Relaxed structures from a DFT study of B in place of Al at the 180° domain wall on (10-10) in wurtzite AlN

They can include metastable forms and reference structures, such as a clean host or a free molecule. Learned potentials proposed many of the starting structures, and made any amorphous part.

The defect with the wall at one place (Al107BN108), relaxed in r2SCAN+rVV10:
216
Lattice="9.6921 0 0 0 9.6836 0 0.0002 1.6141 25.2301" pbc="T T T"
N 7.542 5.559 0.949
N 2.694 2.332 0.958
Al 4.63 2.332 0.966
N 7.54 2.331 0.956
Al 9.476 2.332 0.964
N 2.693 5.559 0.954
Al 4.629 5.559 0.962
Al 9.477 5.559 0.956
N 2.694 8.787 0.958
Al 4.63 8.787 0.966
N 7.54 8.787 0.955
Al 9.476 8.786 0.963
N 0.285 0.717 1.88
Al 2.188 0.717 1.87
N 5.132 0.717 1.881
Al 7.034 0.717 1.869
N 0.285 3.947 1.878
Al 2.188 3.946 1.869
N 5.132 3.946 1.88
Al 7.035 3.946 1.867
N 0.285 7.172 1.878
Al 2.188 7.173 1.869
N 5.132 7.172 1.88
Al 7.035 7.172 1.867
N 2.705 0.717 3.743
N 7.551 0.717 3.742
N 2.705 3.946 3.742
Al 4.611 3.946 3.75
N 7.551 3.946 3.741
Al 9.457 3.946 3.749
N 2.705 7.173 3.742
Al 4.611 7.173 3.75
N 7.551 7.173 3.741
Al 9.457 7.172 3.749
Al 4.611 0.717 3.751
Al 9.457 0.717 3.75
N 0.282 2.332 4.679
Al 2.188 2.332 4.672
N 5.128 2.332 4.679
Al 7.034 2.332 4.671
N 0.282 5.559 4.68
Al 2.188 5.559 4.672
N 5.128 5.559 4.68
Al 7.034 5.559 4.672
N 0.282 8.786 4.68
Al 2.188 8.787 4.672
N 5.128 8.787 4.68
Al 7.034 8.787 4.671
N 2.708 2.332 6.541
N 7.555 2.332 6.54
N 2.708 5.56 6.542
N 7.555 5.559 6.541
N 2.708 8.786 6.542
N 7.555 8.787 6.541
Al 4.611 2.332 6.552
Al 9.457 2.332 6.553
Al 4.611 5.56 6.554
Al 9.457 5.559 6.554
Al 4.611 8.787 6.554
Al 9.457 8.787 6.554
N 0.271 0.718 7.467
Al 2.206 0.718 7.457
N 5.118 0.718 7.465
Al 7.053 0.718 7.457
N 0.271 3.945 7.467
Al 2.206 3.945 7.458
N 5.118 3.945 7.465
Al 7.053 3.945 7.457
N 0.27 7.173 7.47
Al 2.205 7.173 7.46
N 5.119 7.173 7.467
Al 7.054 7.173 7.459
Al 0.37 0.719 9.406
N 2.305 0.718 9.395
Al 5.216 0.718 9.403
N 7.152 0.718 9.395
Al 0.37 3.944 9.406
N 2.305 3.945 9.395
Al 5.216 3.945 9.403
N 7.152 3.945 9.395
Al 0.369 7.173 9.411
N 2.304 7.173 9.398
Al 5.217 7.173 9.405
N 7.153 7.173 9.399
Al 2.811 2.331 10.309
N 4.713 2.331 10.318
Al 7.658 2.331 10.31
N 9.56 2.331 10.326
Al 2.81 5.558 10.309
N 4.714 5.558 10.32
Al 7.658 5.557 10.311
N 9.56 5.555 10.327
Al 2.81 8.788 10.309
N 4.714 8.788 10.32
Al 7.658 8.79 10.311
N 9.56 8.791 10.327
Al 0.391 2.331 12.198
N 2.295 2.331 12.181
Al 5.235 2.331 12.185
N 7.139 2.331 12.18
Al 0.388 5.552 12.198
N 2.292 5.556 12.181
Al 5.237 5.556 12.187
N 7.143 5.554 12.186
Al 0.388 8.795 12.198
N 2.292 8.79 12.181
Al 5.237 8.79 12.187
N 7.143 8.792 12.186
Al 2.808 3.944 13.115
N 4.718 3.943 13.119
Al 7.657 3.937 13.123
N 9.563 3.931 13.147
Al 2.81 7.173 13.106
N 4.717 7.173 13.109
Al 7.657 7.173 13.111
N 9.563 7.173 13.113
Al 2.808 10.402 13.114
N 4.718 10.403 13.119
Al 7.657 10.409 13.123
N 9.563 10.415 13.147
Al 0.39 3.938 15.029
N 2.287 3.95 14.976
Al 5.231 3.93 14.986
N 7.149 3.924 14.992
Al 0.389 7.173 14.973
N 2.296 7.173 14.971
Al 5.234 7.173 14.973
N 7.137 7.173 14.975
Al 0.39 10.408 15.029
N 2.287 10.397 14.976
Al 5.231 10.416 14.986
N 7.149 10.423 14.992
Al 2.749 2.331 15.912
N 4.663 2.331 15.919
Al 2.816 5.56 15.899
N 4.722 5.556 15.901
Al 7.652 5.556 15.903
N 9.555 5.565 15.897
Al 2.816 8.786 15.899
N 4.722 8.79 15.901
Al 7.652 8.79 15.903
N 9.555 8.782 15.897
Al 7.7 2.331 15.963
N 9.627 2.331 16.111
B 0.489 2.331 17.75
Al 0.386 5.523 17.739
Al 0.386 8.824 17.739
N 2.091 2.331 17.758
Al 5.214 2.332 17.761
N 7.089 2.332 17.762
Al 5.231 5.544 17.766
N 7.151 5.539 17.771
N 2.284 5.561 17.754
N 2.284 8.785 17.754
Al 5.231 8.802 17.766
N 7.151 8.807 17.771
N 9.625 3.773 18.584
N 9.625 10.574 18.584
Al 2.744 3.935 18.68
N 4.66 3.931 18.677
Al 7.701 3.895 18.657
Al 2.806 7.173 18.681
N 4.717 7.173 18.681
Al 7.657 7.173 18.686
N 9.562 7.173 18.674
Al 2.745 10.411 18.68
N 4.661 10.416 18.677
Al 7.701 10.451 18.657
Al 0.387 3.902 20.513
Al 5.227 3.941 20.53
N 7.146 3.94 20.52
Al 0.388 7.173 20.534
N 2.294 7.173 20.544
Al 5.23 7.173 20.547
N 7.136 7.173 20.545
Al 0.387 10.444 20.513
N 2.285 10.408 20.55
Al 5.228 10.406 20.53
N 7.147 10.407 20.519
N 2.285 3.939 20.55
N 9.563 5.542 21.441
N 9.563 8.805 21.441
Al 2.816 2.332 21.475
N 4.721 2.332 21.475
Al 7.652 2.332 21.467
N 9.555 2.332 21.482
Al 2.808 5.555 21.467
N 4.716 5.554 21.471
Al 7.658 5.553 21.456
Al 2.808 8.792 21.467
N 4.716 8.793 21.471
Al 7.658 8.794 21.456
Al 0.387 2.332 23.346
N 2.29 2.332 23.339
Al 5.233 2.332 23.347
N 7.134 2.332 23.334
Al 0.385 5.553 23.329
N 2.287 5.558 23.332
Al 5.234 5.557 23.341
N 7.138 5.556 23.326
Al 0.385 8.794 23.329
N 2.287 8.789 23.332
Al 5.234 8.789 23.341
N 7.138 8.79 23.326
Al 7.638 3.945 24.248
Al 2.79 7.173 24.246
Al 7.638 7.173 24.24
N 9.572 7.173 24.24
Al 7.638 10.401 24.248
Al 2.792 3.946 24.251
N 4.727 3.946 24.259
N 9.573 3.946 24.255
N 4.727 7.173 24.253
Al 2.792 10.4 24.251
N 4.727 10.4 24.259
N 9.573 10.401 24.255

The defect with the wall at one place (Al107BN108), relaxed in r2SCAN+rVV10:
216
Lattice="9.6921 0 0 0 9.6836 0 0.0002 1.6141 25.2301" pbc="T T T"
N 2.701 2.331 0.98
Al 4.638 2.331 0.987
N 7.55 2.331 0.979
Al 9.485 2.331 0.992
N 2.703 5.559 0.976
Al 4.638 5.559 0.984
N 7.55 5.559 0.976
Al 9.484 5.56 0.987
N 2.703 8.786 0.976
Al 4.638 8.786 0.984
N 7.549 8.786 0.976
Al 9.484 8.785 0.987
N 0.294 0.713 1.908
Al 2.197 0.714 1.893
N 5.14 0.716 1.901
Al 7.044 0.716 1.89
N 0.294 3.949 1.908
Al 2.197 3.947 1.893
N 5.14 3.946 1.901
Al 7.044 3.946 1.89
N 0.294 7.173 1.908
Al 2.197 7.173 1.891
N 5.141 7.173 1.9
Al 7.044 7.173 1.89
N 2.711 0.712 3.767
Al 4.617 0.714 3.768
N 7.562 0.714 3.762
Al 9.467 0.709 3.779
Al 4.617 3.948 3.768
N 7.562 3.948 3.762
N 2.711 3.95 3.767
Al 9.467 3.952 3.779
N 2.715 7.173 3.761
Al 4.62 7.173 3.767
N 7.56 7.173 3.762
Al 9.464 7.173 3.779
N 0.292 2.331 4.694
Al 2.198 2.331 4.692
N 5.137 2.331 4.69
Al 7.045 2.331 4.687
N 0.291 5.573 4.728
Al 2.198 5.567 4.704
N 5.137 5.561 4.7
Al 7.046 5.56 4.696
N 0.291 8.772 4.728
Al 2.198 8.778 4.704
N 5.137 8.784 4.7
Al 7.046 8.785 4.696
N 2.717 2.331 6.556
Al 4.621 2.331 6.554
N 7.558 2.331 6.552
Al 9.466 2.331 6.554
N 2.705 5.58 6.573
Al 4.624 5.574 6.567
N 7.568 5.554 6.557
Al 9.465 5.566 6.61
N 2.705 8.765 6.573
Al 4.624 8.772 6.567
N 7.568 8.791 6.557
Al 9.465 8.78 6.61
N 0.3 0.722 7.478
Al 2.203 0.714 7.484
N 5.132 0.714 7.483
Al 7.039 0.718 7.48
N 0.3 3.939 7.478
Al 2.203 3.948 7.484
N 5.132 3.948 7.483
Al 7.039 3.944 7.481
Al 2.155 7.172 7.544
N 5.192 7.173 7.5
Al 7.105 7.173 7.494
N 0.228 7.173 7.692
Al 4.624 0.702 9.348
N 7.571 0.719 9.335
Al 9.469 0.68 9.32
N 7.571 3.943 9.335
Al 4.624 3.96 9.348
Al 9.469 3.981 9.32
N 2.766 7.173 9.343
Al 4.641 7.173 9.342
N 7.764 7.173 9.339
B 9.366 7.173 9.331
N 2.704 0.697 9.352
N 2.704 3.965 9.352
Al 2.154 5.609 10.238
N 0.229 5.731 10.165
N 0.229 8.614 10.165
Al 2.154 8.736 10.238
N 0.292 2.331 10.256
Al 2.198 2.331 10.267
N 5.137 2.331 10.263
Al 7.049 2.331 10.262
N 5.194 5.573 10.258
Al 7.11 5.569 10.261
N 5.194 8.772 10.258
Al 7.11 8.776 10.261
N 2.719 2.331 12.126
Al 4.625 2.331 12.128
N 7.561 2.331 12.126
Al 9.467 2.331 12.115
N 2.708 5.565 12.101
Al 4.627 5.563 12.111
N 7.569 5.565 12.131
Al 9.467 5.602 12.094
Al 9.467 8.743 12.094
N 2.708 8.781 12.101
Al 4.627 8.782 12.111
N 7.569 8.78 12.131
Al 7.046 3.949 13.049
N 0.292 3.962 13.022
Al 2.197 3.951 13.037
Al 2.202 7.173 13.048
N 0.292 10.383 13.022
Al 2.197 10.394 13.037
Al 7.046 10.396 13.049
N 5.139 3.95 13.052
N 0.3 7.173 13.063
N 5.134 7.173 13.056
Al 7.038 7.173 13.056
N 5.139 10.395 13.052
N 2.717 3.948 14.907
Al 4.62 3.947 14.923
N 7.567 3.946 14.913
Al 9.47 3.951 14.91
N 2.72 7.173 14.915
Al 4.622 7.173 14.928
N 7.564 7.173 14.92
Al 9.467 7.173 14.927
N 2.717 10.397 14.908
Al 4.62 10.398 14.923
N 7.567 10.399 14.913
Al 9.47 10.394 14.91
N 0.282 2.331 15.821
Al 2.216 2.331 15.821
N 5.127 2.331 15.834
Al 7.065 2.331 15.827
N 0.282 5.558 15.836
Al 2.216 5.559 15.829
N 5.127 5.558 15.84
Al 7.063 5.558 15.832
N 0.282 8.787 15.836
Al 2.216 8.786 15.829
N 5.127 8.787 15.84
Al 7.063 8.787 15.832
Al 0.378 2.331 17.767
N 2.313 2.331 17.761
Al 5.226 2.331 17.773
N 7.161 2.331 17.765
Al 0.379 5.558 17.774
N 2.314 5.559 17.767
Al 5.225 5.558 17.777
N 7.16 5.558 17.769
Al 0.379 8.787 17.775
N 2.314 8.787 17.767
Al 5.225 8.787 17.777
N 7.16 8.787 17.77
Al 2.82 3.944 18.678
N 4.722 3.944 18.692
Al 7.667 3.944 18.68
N 9.569 3.943 18.689
Al 2.82 7.173 18.68
N 4.723 7.173 18.693
Al 7.667 7.173 18.681
N 9.569 7.173 18.691
Al 2.82 10.402 18.678
N 4.722 10.402 18.692
Al 7.667 10.401 18.68
N 9.569 10.402 18.689
Al 0.398 3.944 20.56
N 2.303 3.944 20.552
Al 5.244 3.944 20.561
N 7.15 3.945 20.553
Al 0.398 7.173 20.561
N 2.303 7.173 20.553
Al 5.244 7.173 20.562
N 7.15 7.173 20.554
Al 0.398 10.402 20.56
N 2.303 10.401 20.552
Al 5.244 10.401 20.561
N 7.15 10.401 20.553
Al 2.821 2.331 21.483
N 4.726 2.331 21.491
Al 7.667 2.331 21.483
N 9.572 2.331 21.491
Al 2.821 5.558 21.483
N 4.726 5.558 21.491
Al 7.667 5.558 21.483
N 9.573 5.558 21.491
Al 2.821 8.787 21.482
N 4.726 8.787 21.49
Al 7.667 8.787 21.483
N 9.573 8.787 21.49
Al 0.397 2.331 23.366
N 2.3 2.331 23.352
Al 5.243 2.331 23.365
N 7.146 2.332 23.353
Al 0.397 5.558 23.365
N 2.3 5.559 23.352
Al 5.243 5.558 23.365
N 7.146 5.558 23.353
Al 0.397 8.787 23.364
N 2.3 8.787 23.351
Al 5.243 8.787 23.364
N 7.146 8.787 23.352
Al 2.801 3.945 24.27
N 4.736 3.945 24.279
Al 7.65 3.945 24.271
N 9.585 3.945 24.282
Al 2.801 7.173 24.268
N 4.737 7.173 24.276
Al 7.649 7.173 24.268
N 9.584 7.173 24.278
Al 2.801 10.401 24.268
N 4.737 10.401 24.277
Al 7.649 10.401 24.269
N 9.584 10.4 24.279

The defect with the wall at one place (Al107BN108), relaxed in r2SCAN+rVV10:
216
Lattice="9.6921 0 0 0 9.6836 0 0.0002 1.6141 25.2301" pbc="T T T"
N 2.692 2.332 0.968
Al 4.627 2.332 0.977
N 7.538 2.332 0.967
Al 9.473 2.332 0.977
N 2.692 5.559 0.968
Al 4.627 5.559 0.976
N 7.538 5.559 0.967
Al 9.473 5.559 0.977
N 2.692 8.787 0.967
Al 4.627 8.787 0.975
N 7.538 8.787 0.966
Al 9.473 8.788 0.976
N 0.283 0.718 1.893
Al 2.186 0.718 1.88
N 5.129 0.718 1.892
Al 7.032 0.718 1.88
N 0.283 3.946 1.896
Al 2.185 3.946 1.882
N 5.129 3.946 1.894
Al 7.032 3.946 1.882
N 0.283 7.174 1.893
Al 2.186 7.174 1.88
N 5.129 7.174 1.892
Al 7.032 7.173 1.88
N 2.702 0.717 3.753
Al 4.608 0.717 3.761
N 7.548 0.717 3.753
Al 9.454 0.717 3.763
N 2.701 3.946 3.756
Al 4.608 3.946 3.764
N 7.549 3.946 3.756
Al 9.454 3.946 3.768
N 2.702 7.174 3.753
Al 4.608 7.174 3.761
N 7.548 7.174 3.752
Al 9.454 7.175 3.763
N 0.279 2.328 4.697
Al 2.184 2.329 4.684
N 5.125 2.33 4.692
Al 7.031 2.33 4.684
N 0.279 5.563 4.697
Al 2.184 5.562 4.684
N 5.125 5.561 4.691
Al 7.031 5.561 4.684
N 0.28 8.787 4.695
Al 2.186 8.787 4.685
N 5.123 8.787 4.691
Al 7.029 8.787 4.682
N 7.552 8.787 6.546
N 2.703 2.326 6.553
Al 4.608 2.327 6.565
N 7.553 2.329 6.554
Al 9.454 2.326 6.573
N 2.704 5.566 6.553
Al 4.608 5.564 6.565
N 7.553 5.562 6.554
Al 9.454 5.565 6.573
N 2.704 8.787 6.556
Al 4.608 8.787 6.566
Al 9.452 8.787 6.569
N 0.257 0.706 7.503
Al 2.192 0.715 7.473
N 5.121 0.715 7.479
Al 7.057 0.711 7.471
N 0.271 3.946 7.471
Al 2.206 3.946 7.46
N 5.113 3.946 7.468
Al 7.049 3.946 7.461
N 0.257 7.185 7.503
Al 2.192 7.176 7.473
N 5.121 7.176 7.479
Al 7.057 7.18 7.471
N 2.298 0.722 9.403
Al 5.215 0.703 9.415
N 7.165 0.696 9.41
Al 0.372 3.946 9.402
N 2.309 3.946 9.394
Al 5.216 3.946 9.403
N 7.148 3.946 9.396
N 2.298 7.169 9.403
Al 5.215 7.189 9.415
N 7.165 7.196 9.41
Al 0.374 0.708 9.461
Al 0.374 7.183 9.461
Al 2.818 2.333 10.303
N 4.72 2.328 10.313
Al 7.655 2.328 10.303
N 9.553 2.337 10.309
Al 2.818 5.559 10.303
N 4.72 5.564 10.313
Al 7.655 5.563 10.303
N 9.553 5.554 10.309
Al 2.753 8.787 10.318
N 4.662 8.787 10.331
Al 7.702 8.787 10.363
N 9.624 8.788 10.521
Al 0.389 2.295 12.152
N 2.285 2.334 12.164
Al 5.235 2.317 12.179
N 7.153 2.311 12.178
Al 0.389 5.596 12.152
N 2.285 5.558 12.164
Al 5.235 5.575 12.179
N 7.153 5.58 12.178
B 0.493 8.788 12.169
N 2.092 8.787 12.169
Al 5.218 8.787 12.174
N 7.091 8.787 12.168
N 9.627 7.348 12.994
N 9.627 10.227 12.994
Al 2.806 3.946 13.09
N 4.719 3.946 13.09
Al 7.657 3.946 13.093
N 9.563 3.946 13.084
Al 2.746 7.183 13.089
N 4.663 7.188 13.086
Al 7.702 7.224 13.065
Al 2.746 10.392 13.089
N 4.663 10.386 13.086
Al 7.702 10.351 13.065
Al 0.39 3.946 14.942
Al 0.389 7.217 14.922
Al 5.23 7.178 14.938
N 7.149 7.18 14.928
Al 0.389 10.358 14.922
Al 5.23 10.397 14.938
N 7.149 10.396 14.928
N 2.295 3.946 14.954
Al 5.232 3.946 14.954
N 7.138 3.946 14.953
N 2.287 7.18 14.959
N 2.287 10.395 14.959
Al 2.808 2.328 15.881
N 4.717 2.326 15.879
Al 7.657 2.326 15.869
N 9.564 2.314 15.85
Al 2.808 5.564 15.881
N 4.717 5.565 15.879
Al 7.657 5.566 15.869
N 9.564 5.577 15.85
Al 2.815 8.787 15.888
N 4.722 8.787 15.884
Al 7.652 8.787 15.88
N 9.556 8.787 15.891
Al 0.385 2.325 17.732
N 2.291 2.33 17.744
Al 5.235 2.33 17.744
N 7.142 2.329 17.738
Al 0.385 5.566 17.732
N 2.291 5.561 17.744
Al 5.234 5.562 17.744
N 7.142 5.563 17.738
Al 0.387 8.787 17.749
Al 5.233 8.787 17.749
N 7.138 8.787 17.746
N 2.295 8.787 17.75
Al 2.808 3.946 18.675
N 4.717 3.946 18.676
Al 7.657 3.946 18.67
N 9.563 3.946 18.664
Al 2.81 7.173 18.68
N 4.717 7.173 18.682
Al 7.656 7.174 18.678
N 9.562 7.173 18.679
Al 2.81 10.402 18.681
N 4.717 10.402 18.682
Al 7.656 10.401 18.678
N 9.562 10.402 18.679
Al 0.385 3.946 20.539
N 2.292 3.946 20.542
Al 5.232 3.946 20.544
N 7.14 3.946 20.539
Al 0.385 7.173 20.547
N 2.293 7.173 20.546
Al 5.232 7.173 20.548
N 7.139 7.174 20.544
Al 0.385 10.402 20.547
N 2.293 10.402 20.546
Al 5.232 10.402 20.548
N 7.139 10.402 20.544
Al 2.811 2.333 21.475
N 4.716 2.333 21.481
Al 7.657 2.333 21.473
N 9.562 2.333 21.478
Al 2.811 5.559 21.475
N 4.716 5.559 21.481
Al 7.657 5.559 21.473
N 9.562 5.558 21.478
Al 2.811 8.787 21.476
N 4.716 8.787 21.482
Al 7.657 8.787 21.475
N 9.562 8.787 21.48
N 2.289 2.332 23.343
N 7.135 2.333 23.342
N 2.289 5.559 23.343
N 7.135 5.559 23.342
N 2.289 8.787 23.343
N 7.135 8.787 23.343
Al 0.386 2.333 23.353
Al 5.232 2.333 23.354
Al 0.386 5.559 23.353
Al 5.232 5.559 23.354
Al 0.386 8.787 23.354
Al 5.232 8.787 23.354
Al 2.791 3.946 24.26
N 4.726 3.946 24.268
Al 7.637 3.946 24.259
N 9.572 3.946 24.268
Al 2.791 7.173 24.259
N 4.726 7.173 24.268
Al 7.637 7.173 24.259
N 9.573 7.173 24.268
Al 2.791 10.402 24.259
N 4.726 10.402 24.267
Al 7.637 10.402 24.259
N 9.572 10.402 24.267

The defect with the wall at one place (Al107BN108), relaxed in r2SCAN+rVV10:
216
Lattice="9.6921 0 0 0 9.6836 0 0.0002 1.6141 25.2301" pbc="T T T"
N 2.691 2.332 0.968
Al 4.627 2.332 0.976
N 7.538 2.332 0.967
Al 9.473 2.332 0.978
N 2.691 5.559 0.968
Al 4.627 5.559 0.976
N 7.537 5.559 0.967
Al 9.473 5.559 0.977
N 2.691 8.787 0.967
Al 4.627 8.787 0.975
N 7.537 8.788 0.966
Al 9.473 8.787 0.976
N 0.282 0.717 1.894
Al 2.184 0.718 1.881
N 5.128 0.718 1.892
Al 7.031 0.718 1.88
N 0.282 3.946 1.897
Al 2.184 3.946 1.883
N 5.128 3.946 1.893
Al 7.031 3.946 1.882
N 0.282 7.174 1.894
Al 2.184 7.174 1.881
N 5.128 7.173 1.891
Al 7.031 7.173 1.88
N 2.699 0.717 3.754
Al 4.605 0.717 3.759
N 7.546 0.717 3.753
Al 9.451 0.716 3.763
N 2.698 3.946 3.758
Al 4.604 3.946 3.761
N 7.547 3.946 3.756
Al 9.452 3.946 3.768
N 2.699 7.174 3.754
Al 4.605 7.174 3.759
N 7.546 7.174 3.753
Al 9.451 7.175 3.763
N 0.276 2.328 4.699
Al 2.183 2.329 4.689
N 5.122 2.331 4.69
Al 7.031 2.33 4.687
N 0.276 5.564 4.699
Al 2.183 5.562 4.689
N 5.122 5.56 4.69
Al 7.031 5.561 4.687
N 0.276 8.787 4.698
Al 2.183 8.787 4.689
N 5.122 8.787 4.689
Al 7.029 8.787 4.686
N 2.695 2.326 6.558
Al 4.604 2.329 6.556
N 7.546 2.329 6.555
Al 9.453 2.324 6.571
N 2.695 5.565 6.558
Al 4.604 5.562 6.556
N 7.546 5.563 6.555
Al 9.453 5.568 6.571
N 2.698 8.787 6.556
Al 4.605 8.787 6.556
N 7.542 8.787 6.552
Al 9.449 8.787 6.569
N 0.271 0.703 7.522
Al 2.174 0.711 7.492
N 5.119 0.717 7.489
Al 7.027 0.716 7.485
N 0.276 3.946 7.488
Al 2.18 3.946 7.48
N 5.121 3.946 7.483
Al 7.026 3.946 7.477
N 0.271 7.188 7.522
Al 2.174 7.18 7.493
N 5.119 7.174 7.489
Al 7.027 7.175 7.485
N 7.549 0.711 9.348
N 2.707 3.946 9.343
N 7.546 3.946 9.342
N 7.549 7.18 9.348
N 2.688 0.706 9.362
Al 4.592 0.712 9.358
Al 9.449 0.7 9.418
Al 4.61 3.946 9.355
Al 9.447 3.946 9.353
N 2.688 7.185 9.362
Al 4.592 7.179 9.358
Al 9.449 7.191 9.418
N 0.265 2.336 10.258
Al 2.2 2.334 10.253
N 5.115 2.328 10.262
Al 7.049 2.327 10.25
N 0.265 5.555 10.258
Al 2.2 5.557 10.253
N 5.115 5.563 10.262
Al 7.049 5.564 10.25
Al 2.15 8.787 10.301
N 5.093 8.787 10.26
Al 7.04 8.787 10.261
N 0.242 8.787 10.457
Al 0.368 2.29 12.172
N 2.295 2.332 12.185
Al 5.218 2.316 12.194
N 7.173 2.309 12.186
Al 0.368 5.601 12.172
N 2.294 5.559 12.185
Al 5.218 5.575 12.194
N 7.173 5.582 12.186
B 0.519 8.787 12.219
N 2.123 8.787 12.238
Al 5.21 8.787 12.191
N 7.095 8.787 12.172
Al 7.713 7.234 13.044
N 9.635 7.362 12.992
N 9.635 10.213 12.992
Al 7.713 10.341 13.044
Al 2.81 3.946 13.085
N 4.72 3.946 13.091
Al 7.663 3.946 13.084
N 9.563 3.946 13.087
Al 2.762 7.174 13.099
N 4.667 7.187 13.088
Al 2.762 10.401 13.1
N 4.667 10.388 13.088
Al 0.397 3.946 14.945
N 7.142 3.946 14.949
Al 0.396 7.217 14.928
Al 5.243 7.178 14.941
N 7.159 7.181 14.921
Al 0.396 10.357 14.928
Al 5.243 10.396 14.941
N 7.159 10.394 14.921
N 2.301 3.946 14.955
Al 5.239 3.946 14.957
N 2.292 7.177 14.967
N 2.292 10.397 14.967
N 9.569 2.314 15.849
N 9.568 5.577 15.849
Al 2.813 2.329 15.883
N 4.724 2.325 15.878
Al 7.661 2.325 15.863
Al 2.813 5.562 15.883
N 4.724 5.565 15.878
Al 7.661 5.566 15.863
Al 2.821 8.787 15.89
N 4.729 8.787 15.882
Al 7.658 8.787 15.876
N 9.562 8.787 15.893
Al 0.389 2.325 17.732
N 2.296 2.331 17.746
Al 5.24 2.329 17.744
N 7.148 2.328 17.736
Al 0.389 5.566 17.732
N 2.296 5.56 17.746
Al 5.24 5.562 17.744
N 7.148 5.563 17.736
Al 5.239 8.787 17.75
N 7.143 8.787 17.744
Al 0.393 8.787 17.751
N 2.3 8.787 17.752
Al 2.812 3.946 18.677
N 4.722 3.946 18.676
Al 7.661 3.946 18.668
N 9.567 3.946 18.664
Al 2.814 7.172 18.681
N 4.721 7.173 18.681
Al 7.66 7.174 18.676
N 9.567 7.173 18.679
Al 2.814 10.402 18.681
N 4.721 10.402 18.681
Al 7.66 10.401 18.676
N 9.567 10.402 18.679
Al 0.388 3.946 20.539
N 2.295 3.946 20.543
Al 5.235 3.946 20.544
N 7.144 3.946 20.538
Al 0.389 7.173 20.547
N 2.296 7.173 20.547
Al 5.235 7.173 20.548
N 7.142 7.173 20.543
Al 0.389 10.402 20.547
N 2.296 10.402 20.547
Al 5.235 10.402 20.548
N 7.143 10.402 20.543
Al 2.813 2.333 21.475
N 4.719 2.333 21.48
Al 7.66 2.333 21.473
N 9.565 2.333 21.478
Al 2.813 5.559 21.475
N 4.719 5.558 21.48
Al 7.66 5.559 21.473
N 9.564 5.558 21.478
Al 2.813 8.787 21.476
N 4.719 8.787 21.482
Al 7.66 8.787 21.474
N 9.565 8.787 21.48
N 2.29 2.332 23.343
N 7.137 2.332 23.341
N 2.29 5.559 23.343
N 7.137 5.559 23.341
N 2.29 8.787 23.343
N 7.136 8.787 23.342
Al 0.387 2.333 23.353
Al 5.234 2.332 23.354
Al 0.387 5.559 23.353
Al 5.234 5.559 23.354
Al 0.387 8.787 23.354
Al 5.234 8.787 23.354
Al 2.791 3.946 24.26
N 4.727 3.946 24.268
Al 7.638 3.946 24.259
N 9.573 3.946 24.269
Al 2.791 7.173 24.26
N 4.727 7.173 24.268
Al 7.638 7.173 24.259
N 9.573 7.173 24.268
Al 2.791 10.402 24.259
N 4.727 10.402 24.267
Al 7.638 10.402 24.258
N 9.573 10.402 24.267
